Relaxed crystal structures

CuMgFeTiO5 (P21), relaxed in r2SCAN+U:
{"group": "P2_1", "cell": {"a": 3.127, "b": 5.561, "c": 11.658, "beta": 90.34}, "sites": [["Cu", "2a", 0.2478, 0, 0.0061], ["Mg", "2a", 0.2586, 0.3306, 0.7591], ["Fe", "2a", 0.2505, 0.6742, 0.4871], ["Ti", "2a", 0.2013, 0.3302, 0.2397], ["O", "2a", 0.241, 0.0196, 0.1634], ["O", "2a", 0.2441, 0.3461, 0.5152], ["O", "2a", 0.2469, 0.6413, 0.3198], ["O", "2a", 0.2543, 0.7013, 0.6705], ["O", "2a", 0.255, 0.9787, 0.8486]]}

CuFeRh2O5 (R3m), relaxed in r2SCAN+U:
{"group": "R3m", "cell": {"a": 3.182, "c": 34.813}, "sites": [["Fe", "3a", 0, 0, 0.999], ["O", "3a", 0, 0, 0.6652], ["O", "3a", 0, 0, 0.0585], ["Rh", "3a", 0, 0, 0.7529], ["O", "3a", 0, 0, 0.4468], ["Cu", "3a", 0, 0, 0.4996], ["O", "3a", 0, 0, 0.5525], ["Rh", "3a", 0, 0, 0.2464], ["O", "3a", 0, 0, 0.9401]]}

CuFeSc2O5 (R3m), relaxed in r2SCAN+U:
{"group": "R3m", "cell": {"a": 3.262, "c": 35.227}, "sites": [["Fe", "3a", 0, 0, 0.999], ["O", "3a", 0, 0, 0.6667], ["O", "3a", 0, 0, 0.0564], ["Sc", "3a", 0, 0, 0.7511], ["O", "3a", 0, 0, 0.4464], ["Cu", "3a", 0, 0, 0.4984], ["O", "3a", 0, 0, 0.5506], ["Sc", "3a", 0, 0, 0.2452], ["O", "3a", 0, 0, 0.9413]]}

LiFeRh2O5 (P21/m), relaxed in r2SCAN+U:
{"group": "P2_1/m", "cell": {"a": 3.068, "b": 12.306, "c": 5.246, "beta": 105.46}, "sites": [["Li", "2e", 0.1911, 0.25, 0.9789], ["Fe", "2a", 0, 0, 0], ["Rh", "4f", 0.2705, 0.6098, 0.5452], ["O", "2e", 0.8077, 0.25, 0.6207], ["O", "4f", 0.1146, 0.1358, 0.2028], ["O", "4f", 0.3405, 0.0508, 0.6951]]}
